Relaxed structures: Im-3m Na(111) on R-3m PdCoO2(0001)

3 cells of Na(111) on 13 of PdCoO2(0001), with [11-2] along [52-70]; the film is strained by −0.9% and −0.9% in the plane and +0.9% along its normal. The learned potential PET-MAD placed the film on the substrate, for up to three pairs of terminations. DFT then relaxed up to 6 Å on each side of the interface, with the rest of the substrate held and the rest of the film rigid, and the same atoms of each slab alone.

The interface (Co26Na30O52Pd26), relaxed in r2SCAN+rVV10:
134
Lattice="-2.817 9.7584 0 -7.0425 -7.3188 0 0 0 34.56" pbc="T T F"
Pd -7.033 -7.305 6.728
Pd -5.624 -4.865 6.728
Pd -7.033 -2.426 6.728
Pd -4.216 -2.426 6.728
Pd -8.441 0.014 6.728
Pd -5.624 0.014 6.728
Pd -2.807 0.014 6.728
Pd -7.033 2.454 6.728
Pd -4.216 2.454 6.728
Pd -1.399 2.454 6.728
Pd -5.624 4.893 6.728
Pd -2.807 4.893 6.728
Pd -4.216 7.333 6.728
O -5.636 -4.877 8.792
O -7.045 -2.437 8.792
O -4.228 -2.437 8.792
O -8.453 0.003 8.792
O -5.636 0.003 8.792
O -2.819 0.003 8.792
O -0.002 0.003 8.792
O -7.045 2.442 8.792
O -4.228 2.442 8.792
O -1.411 2.442 8.792
O -5.636 4.882 8.792
O -2.819 4.882 8.792
O -4.228 7.321 8.792
Co -7.046 -4.064 9.731
Co -4.229 -4.064 9.731
Co -8.454 -1.624 9.731
Co -5.637 -1.624 9.731
Co -2.82 -1.624 9.731
Co -7.046 0.815 9.731
Co -4.229 0.815 9.731
Co -1.411 0.815 9.731
Co -8.454 3.255 9.731
Co -5.637 3.255 9.731
Co -2.82 3.255 9.731
Co -4.229 5.695 9.731
Co -2.82 8.134 9.731
O -7.045 -5.69 10.686
O -5.636 -3.251 10.686
O -7.045 -0.811 10.686
O -4.228 -0.811 10.686
O -1.411 -0.811 10.686
O -8.454 1.629 10.686
O -5.636 1.629 10.686
O -2.82 1.629 10.686
O -7.045 4.068 10.686
O -4.228 4.068 10.686
O -1.411 4.068 10.686
O -5.636 6.508 10.686
O -2.82 6.508 10.686
Pd -7.051 -5.693 12.677
Pd -5.637 -3.251 12.675
Pd -7.046 -0.812 12.675
Pd -4.23 -0.806 12.685
Pd -1.417 -0.809 12.68
Pd -8.454 1.63 12.677
Pd -5.634 1.629 12.688
Pd -2.822 1.626 12.691
Pd -7.041 4.064 12.678
Pd -4.225 4.058 12.686
Pd -1.415 4.06 12.683
Pd -5.635 6.506 12.677
Pd -2.823 6.503 12.675
O -7.053 -5.697 14.663
O -5.637 -3.253 14.654
O -7.052 -0.814 14.658
O -4.235 -0.801 14.678
O -1.421 -0.804 14.669
O -8.457 1.632 14.663
O -5.636 1.628 14.685
O -2.825 1.625 14.694
O -7.037 4.061 14.663
O -4.224 4.05 14.68
O -1.418 4.052 14.675
O -5.632 6.509 14.659
O -2.829 6.501 14.658
Co -5.626 -4.88 15.599
Co -7.043 -2.446 15.613
Co -4.235 -2.442 15.614
Co -8.464 -0.001 15.597
Co -5.656 -0.011 15.632
Co -2.824 -0.005 15.642
Co -0.001 0.002 15.61
Co -7.054 2.444 15.63
Co -4.236 2.436 15.647
Co -1.4 2.431 15.636
Co -5.639 4.887 15.619
Co -2.821 4.883 15.623
Co -4.233 7.326 15.608
O -7.011 -4.084 16.616
O -4.213 -4.055 16.581
O -8.458 -1.622 16.6
O -5.667 -1.646 16.59
O -2.826 -1.629 16.622
O -7.079 0.801 16.61
O -1.392 0.799 16.628
O -8.45 3.271 16.62
O -5.649 3.26 16.632
O -4.226 5.72 16.604
O -4.26 0.795 16.691
O -2.81 3.262 16.68
O -2.825 8.128 16.652
Na -2.753 1.544 18.15
Na -1.203 4.141 18.145
Na -4.321 4.207 18.122
Na -6.981 -7.223 18.218
Na -4.365 -1.101 18.188
Na -8.361 -0.118 18.214
Na -5.916 1.703 18.2
Na -5.393 -4.672 18.274
Na -4.477 7.203 18.277
Na -6.966 -1.435 21.053
Na -1.808 0.11 21.136
Na -5.859 4.123 21.096
Na -8.27 1.76 21.831
Na -2.485 3.479 21.795
Na -3.889 -2.419 21.998
Na -6.291 -4.744 23.122
Na -4.883 0.949 23.122
Na -3.474 6.641 23.122
Na -7.23 -1.491 24.382
Na -1.596 0.135 24.382
Na -5.821 4.201 24.382
Na -3.942 -2.304 25.671
Na -8.167 1.763 25.671
Na -2.533 3.389 25.671
Na -6.285 -4.74 26.667
Na -4.877 0.952 26.667
Na -3.468 6.645 26.667
Na -7.218 -1.487 27.89
Na -1.583 0.14 27.89
Na -5.809 4.206 27.89

The strained slab of Im-3m Na(111) alone (Na30), relaxed in r2SCAN+rVV10:
30
Lattice="-2.817 9.7584 0 -7.0425 -7.3188 0 0 0 24" pbc="T T F"
Na -7.239 -1.476 6.67
Na -1.604 0.17 6.678
Na -5.838 4.228 6.678
Na -3.954 -2.274 7.993
Na -8.183 1.786 7.989
Na -2.557 3.421 8.002
Na -6.309 -4.718 8.885
Na -4.901 0.973 8.891
Na -3.491 6.668 8.888
Na -7.251 -1.473 10.221
Na -1.618 0.159 10.222
Na -5.843 4.221 10.221
Na -3.97 -2.281 11.521
Na -8.189 1.779 11.522
Na -2.557 3.412 11.526
Na -6.318 -4.723 12.561
Na -4.909 0.969 12.561
Na -3.501 6.661 12.561
Na -7.256 -1.471 13.821
Na -1.622 0.155 13.821
Na -5.847 4.222 13.821
Na -3.968 -2.283 15.11
Na -8.194 1.783 15.11
Na -2.56 3.409 15.11
Na -6.311 -4.72 16.106
Na -4.903 0.973 16.106
Na -3.494 6.665 16.106
Na -7.244 -1.466 17.329
Na -1.61 0.16 17.329
Na -5.835 4.226 17.329
